Relaxed structures from a DFT study of the etch step HBr(g) → Br (on 1 Zn) + H (on 1 O) (HBr splitting its H-Br bond, starting over Zn and O) on bare wurtzite ZnO(10-10)

They can include metastable forms, forms that only their symmetry keeps from distorting, and reference structures, such as a clean host or a free molecule. Many lattices were held, and may come from another functional. Learned potentials proposed many of the starting structures, and made any amorphous part.

A slab (1 Br, 1 H, 64 O and 64 Zn atoms), relaxed in r2SCAN+rVV10 with the first 64 atoms held:
130
Lattice="12.9027 0 0 0 10.3924 0 0 0 25" pbc="T T F"
O 1.611 1.972 6
O 4.837 1.972 6
O 8.062 1.972 6
O 11.288 1.972 6
O 1.611 7.168 6
O 4.837 7.168 6
O 8.062 7.168 6
O 11.288 7.168 6
Zn 1.607 0.163 6.344
Zn 4.833 0.163 6.344
Zn 8.059 0.163 6.344
Zn 11.284 0.163 6.344
Zn 1.607 5.359 6.344
Zn 4.833 5.359 6.344
Zn 8.059 5.359 6.344
Zn 11.284 5.359 6.344
Zn 3.224 2.578 6.815
Zn 6.45 2.578 6.815
Zn 9.675 2.578 6.815
Zn 12.901 2.578 6.815
Zn 3.224 7.774 6.815
Zn 6.45 7.774 6.815
Zn 9.675 7.774 6.815
Zn 12.901 7.774 6.815
O 3.22 4.541 6.964
O 6.446 4.541 6.964
O 9.671 4.541 6.964
O 12.897 4.541 6.964
O 3.22 9.737 6.964
O 6.446 9.737 6.964
O 9.671 9.737 6.964
O 12.897 9.737 6.964
O 0.003 1.941 8.765
O 3.228 1.941 8.765
O 6.454 1.941 8.765
O 9.68 1.941 8.765
O 0.003 7.137 8.765
O 3.228 7.137 8.765
O 6.454 7.137 8.765
O 9.68 7.137 8.765
Zn -0.001 5.179 8.878
Zn 3.225 5.179 8.878
Zn 6.45 5.179 8.878
Zn 9.676 5.179 8.878
Zn -0.001 10.376 8.878
Zn 3.225 10.376 8.878
Zn 6.45 10.376 8.878
Zn 9.676 10.376 8.878
Zn 1.616 2.556 9.675
Zn 4.841 2.556 9.675
Zn 8.067 2.556 9.675
Zn 11.293 2.556 9.675
Zn 1.616 7.752 9.675
Zn 4.841 7.752 9.675
Zn 8.067 7.752 9.675
Zn 11.293 7.752 9.675
O 1.612 4.53 9.758
O 4.838 4.53 9.758
O 8.064 4.53 9.758
O 11.289 4.53 9.758
O 1.612 9.726 9.758
O 4.838 9.726 9.758
O 8.064 9.726 9.758
O 11.289 9.726 9.758
O 1.618 1.936 11.552
O 8.075 1.947 11.577
O 4.836 1.955 11.574
O 11.307 1.951 11.571
Zn 4.86 5.147 11.639
Zn 1.621 5.171 11.621
Zn 11.285 5.15 11.637
O 1.625 7.141 11.564
O 4.852 7.125 11.563
O 8.077 7.126 11.563
O 11.3 7.127 11.563
Zn 1.624 10.357 11.642
Zn 4.856 10.372 11.64
Zn 8.078 10.361 11.644
Zn 11.297 10.368 11.64
Zn 8.076 5.147 11.652
Zn 0.007 7.791 12.439
Zn 3.245 7.792 12.436
Zn 6.466 7.782 12.447
Zn 0.03 2.573 12.487
Zn 3.204 2.573 12.486
Zn 6.453 2.58 12.473
Zn 9.696 2.579 12.477
O 0.017 4.547 12.541
O 3.223 4.547 12.543
Zn 9.688 7.782 12.45
O 0.005 9.744 12.55
O 3.242 9.744 12.547
O 6.459 4.544 12.575
O 9.689 4.543 12.578
O 6.462 9.743 12.557
O 9.688 9.743 12.561
O 0.036 1.982 14.372
O 3.206 1.98 14.372
O 6.446 1.956 14.394
O 9.702 1.956 14.397
Zn 3.308 5.169 14.42
Zn 12.833 5.168 14.417
O 0.022 7.128 14.359
O 3.227 7.129 14.358
O 6.459 7.133 14.362
O 9.694 7.134 14.365
Zn 3.25 0.011 14.49
Zn 12.891 0.013 14.493
Zn 6.46 5.165 14.533
Zn 9.687 5.166 14.535
Zn 6.461 10.379 14.512
Zn 9.684 10.378 14.517
Zn 1.626 8 14.946
Zn 8.074 2.755 15.012
Zn 4.847 7.959 14.98
Zn 8.077 7.954 14.985
Zn 11.308 7.959 14.985
Zn 4.818 2.74 15.057
Zn 11.329 2.741 15.065
O 1.62 4.548 15.269
O 1.62 9.802 15.279
O 4.844 9.768 15.316
O 8.071 9.765 15.326
O 11.3 9.768 15.322
Zn 1.623 2.425 15.438
O 4.838 4.57 15.358
O 8.073 4.57 15.352
O 11.308 4.571 15.362
H 1.617 4.672 16.233
Br 1.602 2.409 17.738

A slab (1 Br, 1 H, 64 O and 64 Zn atoms), relaxed in r2SCAN+rVV10 with the first 64 atoms held:
130
Lattice="12.9027 0 0 0 10.3924 0 0 0 25" pbc="T T F"
O 1.611 1.972 6
O 4.837 1.972 6
O 8.062 1.972 6
O 11.288 1.972 6
O 1.611 7.168 6
O 4.837 7.168 6
O 8.062 7.168 6
O 11.288 7.168 6
Zn 1.607 0.163 6.344
Zn 4.833 0.163 6.344
Zn 8.059 0.163 6.344
Zn 11.284 0.163 6.344
Zn 1.607 5.359 6.344
Zn 4.833 5.359 6.344
Zn 8.059 5.359 6.344
Zn 11.284 5.359 6.344
Zn 3.224 2.578 6.815
Zn 6.45 2.578 6.815
Zn 9.675 2.578 6.815
Zn 12.901 2.578 6.815
Zn 3.224 7.774 6.815
Zn 6.45 7.774 6.815
Zn 9.675 7.774 6.815
Zn 12.901 7.774 6.815
O 3.22 4.541 6.964
O 6.446 4.541 6.964
O 9.671 4.541 6.964
O 12.897 4.541 6.964
O 3.22 9.737 6.964
O 6.446 9.737 6.964
O 9.671 9.737 6.964
O 12.897 9.737 6.964
O 0.003 1.941 8.765
O 3.228 1.941 8.765
O 6.454 1.941 8.765
O 9.68 1.941 8.765
O 0.003 7.137 8.765
O 3.228 7.137 8.765
O 6.454 7.137 8.765
O 9.68 7.137 8.765
Zn -0.001 5.179 8.878
Zn 3.225 5.179 8.878
Zn 6.45 5.179 8.878
Zn 9.676 5.179 8.878
Zn -0.001 10.376 8.878
Zn 3.225 10.376 8.878
Zn 6.45 10.376 8.878
Zn 9.676 10.376 8.878
Zn 1.616 2.556 9.675
Zn 4.841 2.556 9.675
Zn 8.067 2.556 9.675
Zn 11.293 2.556 9.675
Zn 1.616 7.752 9.675
Zn 4.841 7.752 9.675
Zn 8.067 7.752 9.675
Zn 11.293 7.752 9.675
O 1.612 4.53 9.758
O 4.838 4.53 9.758
O 8.064 4.53 9.758
O 11.289 4.53 9.758
O 1.612 9.726 9.758
O 4.838 9.726 9.758
O 8.064 9.726 9.758
O 11.289 9.726 9.758
O 1.6 1.934 11.546
O 4.857 1.929 11.544
O 8.035 1.951 11.591
O 11.304 1.96 11.591
Zn 4.867 5.145 11.635
Zn 11.28 5.145 11.639
Zn 1.592 5.174 11.614
O 1.599 7.142 11.564
O 4.85 7.121 11.561
O 8.065 7.118 11.56
O 11.292 7.124 11.566
Zn 1.625 10.357 11.642
Zn 4.846 10.352 11.644
Zn 8.048 10.366 11.645
Zn 11.277 10.373 11.637
Zn 8.059 5.136 11.655
Zn 3.234 2.58 12.418
Zn 3.234 7.765 12.432
Zn 9.671 7.774 12.445
Zn 12.893 7.803 12.441
Zn 0.036 2.56 12.513
Zn 9.663 2.581 12.461
O 3.208 4.553 12.5
Zn 6.459 7.777 12.456
O 3.23 9.714 12.541
O 9.671 9.738 12.549
Zn 6.407 2.554 12.553
O 0.008 4.536 12.563
O 6.453 4.521 12.572
O 9.684 4.544 12.578
O 6.451 9.739 12.577
O 12.896 9.759 12.553
O 3.236 1.962 14.24
O 3.193 7.086 14.349
O 9.663 1.953 14.385
Zn 3.313 5.12 14.373
Zn 12.823 5.181 14.425
O 0.017 7.137 14.37
O 6.453 7.098 14.355
O 9.684 7.134 14.365
Zn 3.263 0.018 14.474
Zn 12.885 0.014 14.488
O 0.053 2.001 14.453
O 6.354 1.961 14.483
Zn 6.442 5.117 14.532
Zn 9.673 5.164 14.534
Zn 6.421 10.382 14.54
Zn 9.655 10.372 14.497
Zn 1.633 8.019 14.932
Zn 8.016 2.728 15.022
Zn 11.282 2.745 15.017
Zn 4.826 7.897 14.967
Zn 8.05 7.946 14.973
Zn 11.293 7.974 14.97
O 1.606 4.504 15.303
O 8.072 4.549 15.35
O 4.82 4.557 15.335
O 4.818 9.703 15.318
O 1.617 9.818 15.282
O 8.052 9.757 15.321
O 11.284 9.785 15.312
Zn 1.71 2.428 15.362
Zn 4.705 2.665 15.367
O 11.302 4.567 15.37
H 1.683 4.752 16.234
Br 3.09 2.223 17.346

A slab (1 Br, 1 H, 64 O and 64 Zn atoms), relaxed in r2SCAN+rVV10 with the first 64 atoms held:
130
Lattice="12.9027 0 0 0 10.3924 0 0 0 25" pbc="T T F"
O 1.611 1.972 6
O 4.837 1.972 6
O 8.062 1.972 6
O 11.288 1.972 6
O 1.611 7.168 6
O 4.837 7.168 6
O 8.062 7.168 6
O 11.288 7.168 6
Zn 1.607 0.163 6.344
Zn 4.833 0.163 6.344
Zn 8.059 0.163 6.344
Zn 11.284 0.163 6.344
Zn 1.607 5.359 6.344
Zn 4.833 5.359 6.344
Zn 8.059 5.359 6.344
Zn 11.284 5.359 6.344
Zn 3.224 2.578 6.815
Zn 6.45 2.578 6.815
Zn 9.675 2.578 6.815
Zn 12.901 2.578 6.815
Zn 3.224 7.774 6.815
Zn 6.45 7.774 6.815
Zn 9.675 7.774 6.815
Zn 12.901 7.774 6.815
O 3.22 4.541 6.964
O 6.446 4.541 6.964
O 9.671 4.541 6.964
O 12.897 4.541 6.964
O 3.22 9.737 6.964
O 6.446 9.737 6.964
O 9.671 9.737 6.964
O 12.897 9.737 6.964
O 0.003 1.941 8.765
O 3.228 1.941 8.765
O 6.454 1.941 8.765
O 9.68 1.941 8.765
O 0.003 7.137 8.765
O 3.228 7.137 8.765
O 6.454 7.137 8.765
O 9.68 7.137 8.765
Zn -0.001 5.179 8.878
Zn 3.225 5.179 8.878
Zn 6.45 5.179 8.878
Zn 9.676 5.179 8.878
Zn -0.001 10.376 8.878
Zn 3.225 10.376 8.878
Zn 6.45 10.376 8.878
Zn 9.676 10.376 8.878
Zn 1.616 2.556 9.675
Zn 4.841 2.556 9.675
Zn 8.067 2.556 9.675
Zn 11.293 2.556 9.675
Zn 1.616 7.752 9.675
Zn 4.841 7.752 9.675
Zn 8.067 7.752 9.675
Zn 11.293 7.752 9.675
O 1.612 4.53 9.758
O 4.838 4.53 9.758
O 8.064 4.53 9.758
O 11.289 4.53 9.758
O 1.612 9.726 9.758
O 4.838 9.726 9.758
O 8.064 9.726 9.758
O 11.289 9.726 9.758
O 1.642 1.932 11.545
O 11.287 1.929 11.544
O 4.838 1.96 11.592
O 8.107 1.95 11.591
Zn 4.862 5.143 11.639
Zn 11.271 5.145 11.635
Zn 1.642 5.175 11.612
O 1.639 7.142 11.563
O 4.851 7.123 11.566
O 8.08 7.118 11.56
O 11.294 7.122 11.562
Zn 1.617 10.355 11.642
Zn 4.863 10.373 11.638
Zn 8.093 10.365 11.646
Zn 11.297 10.353 11.646
Zn 8.084 5.135 11.654
Zn 0.01 2.578 12.416
Zn 0.008 7.765 12.434
Zn 3.25 7.8 12.441
Zn 6.473 7.774 12.443
Zn 3.203 2.563 12.514
Zn 6.479 2.58 12.463
O 0.028 4.552 12.498
Zn 9.686 7.778 12.457
O 0.009 9.714 12.542
O 6.47 9.737 12.549
Zn 9.737 2.551 12.551
O 3.228 4.537 12.56
O 6.458 4.543 12.577
O 9.687 4.519 12.573
O 9.691 9.739 12.58
O 3.246 9.756 12.553
O 0.005 1.96 14.238
O 6.482 1.949 14.386
Zn 12.827 5.119 14.371
Zn 3.318 5.179 14.424
O 0.05 7.085 14.351
O 3.224 7.136 14.37
O 6.461 7.132 14.363
O 9.692 7.096 14.356
Zn 3.256 0.013 14.488
Zn 12.874 0.017 14.475
O 3.189 2 14.452
O 9.789 1.957 14.481
Zn 9.701 5.116 14.532
Zn 6.472 5.161 14.532
Zn 6.485 10.368 14.497
Zn 9.717 10.377 14.548
Zn 1.609 8.021 14.931
Zn 4.865 2.744 15.016
Zn 8.129 2.726 15.018
Zn 8.095 7.941 14.975
Zn 11.319 7.893 14.972
Zn 4.853 7.97 14.968
O 1.633 4.501 15.3
O 8.071 4.546 15.35
O 11.322 4.555 15.335
O 11.322 9.699 15.322
O 1.62 9.821 15.282
O 4.856 9.781 15.312
O 8.086 9.753 15.327
Zn 1.532 2.425 15.361
Zn 11.437 2.663 15.362
O 4.841 4.566 15.367
H 1.554 4.75 16.231
Br 0.149 2.217 17.342

A slab (1 Br, 1 H, 64 O and 64 Zn atoms), relaxed in r2SCAN+rVV10 with the first 64 atoms held:
130
Lattice="12.9027 0 0 0 10.3924 0 0 0 25" pbc="T T F"
O 1.611 1.972 6
O 4.837 1.972 6
O 8.062 1.972 6
O 11.288 1.972 6
O 1.611 7.168 6
O 4.837 7.168 6
O 8.062 7.168 6
O 11.288 7.168 6
Zn 1.607 0.163 6.344
Zn 4.833 0.163 6.344
Zn 8.059 0.163 6.344
Zn 11.284 0.163 6.344
Zn 1.607 5.359 6.344
Zn 4.833 5.359 6.344
Zn 8.059 5.359 6.344
Zn 11.284 5.359 6.344
Zn 3.224 2.578 6.815
Zn 6.45 2.578 6.815
Zn 9.675 2.578 6.815
Zn 12.901 2.578 6.815
Zn 3.224 7.774 6.815
Zn 6.45 7.774 6.815
Zn 9.675 7.774 6.815
Zn 12.901 7.774 6.815
O 3.22 4.541 6.964
O 6.446 4.541 6.964
O 9.671 4.541 6.964
O 12.897 4.541 6.964
O 3.22 9.737 6.964
O 6.446 9.737 6.964
O 9.671 9.737 6.964
O 12.897 9.737 6.964
O 0.003 1.941 8.765
O 3.228 1.941 8.765
O 6.454 1.941 8.765
O 9.68 1.941 8.765
O 0.003 7.137 8.765
O 3.228 7.137 8.765
O 6.454 7.137 8.765
O 9.68 7.137 8.765
Zn -0.001 5.179 8.878
Zn 3.225 5.179 8.878
Zn 6.45 5.179 8.878
Zn 9.676 5.179 8.878
Zn -0.001 10.376 8.878
Zn 3.225 10.376 8.878
Zn 6.45 10.376 8.878
Zn 9.676 10.376 8.878
Zn 1.616 2.556 9.675
Zn 4.841 2.556 9.675
Zn 8.067 2.556 9.675
Zn 11.293 2.556 9.675
Zn 1.616 7.752 9.675
Zn 4.841 7.752 9.675
Zn 8.067 7.752 9.675
Zn 11.293 7.752 9.675
O 1.612 4.53 9.758
O 4.838 4.53 9.758
O 8.064 4.53 9.758
O 11.289 4.53 9.758
O 1.612 9.726 9.758
O 4.838 9.726 9.758
O 8.064 9.726 9.758
O 11.289 9.726 9.758
O 1.617 1.933 11.552
O 4.824 1.939 11.573
O 8.071 1.934 11.572
O 11.315 1.938 11.572
Zn 4.862 5.147 11.641
Zn 8.071 5.144 11.647
Zn 11.275 5.147 11.641
Zn 1.619 5.154 11.639
O 1.62 7.139 11.568
O 4.859 7.13 11.559
O 8.072 7.125 11.561
O 11.284 7.129 11.559
Zn 1.622 10.364 11.628
Zn 4.851 10.361 11.64
Zn 11.299 10.36 11.64
Zn 8.076 10.35 11.651
Zn 3.247 7.762 12.436
Zn 12.895 7.76 12.438
Zn 0.036 2.592 12.493
Zn 3.197 2.592 12.493
Zn 6.445 2.567 12.463
Zn 9.696 2.566 12.466
O 3.239 4.553 12.529
O 12.899 4.553 12.528
Zn 6.467 7.776 12.453
Zn 9.677 7.775 12.453
O 6.463 4.529 12.563
O 9.677 4.528 12.566
O 0.021 9.724 12.565
O 3.222 9.726 12.563
O 6.455 9.738 12.572
O 9.694 9.737 12.573
Zn 3.311 0.041 14.429
Zn 12.836 0.041 14.43
O 6.444 1.931 14.383
O 9.698 1.929 14.385
O 0.055 1.968 14.376
O 3.183 1.967 14.375
O 3.267 7.114 14.354
O 6.467 7.119 14.362
O 9.676 7.117 14.362
O 12.873 7.112 14.355
Zn 3.241 5.103 14.482
Zn 6.461 5.146 14.517
Zn 9.679 5.145 14.52
Zn 12.9 5.101 14.48
Zn 6.46 10.361 14.534
Zn 9.691 10.36 14.535
Zn 4.81 2.733 15.023
Zn 8.071 2.735 15.001
Zn 11.33 2.733 15.026
Zn 1.618 7.736 14.972
Zn 4.869 7.934 15
Zn 8.072 7.935 15
Zn 11.272 7.932 15.003
O 8.07 4.548 15.345
O 1.619 4.575 15.28
O 4.852 4.556 15.336
O 11.29 4.555 15.337
O 1.622 9.649 15.286
O 4.826 9.746 15.342
O 8.075 9.747 15.345
O 11.323 9.744 15.345
Zn 1.62 2.691 15.476
H 1.621 10.055 16.189
Br 1.613 1.473 17.496
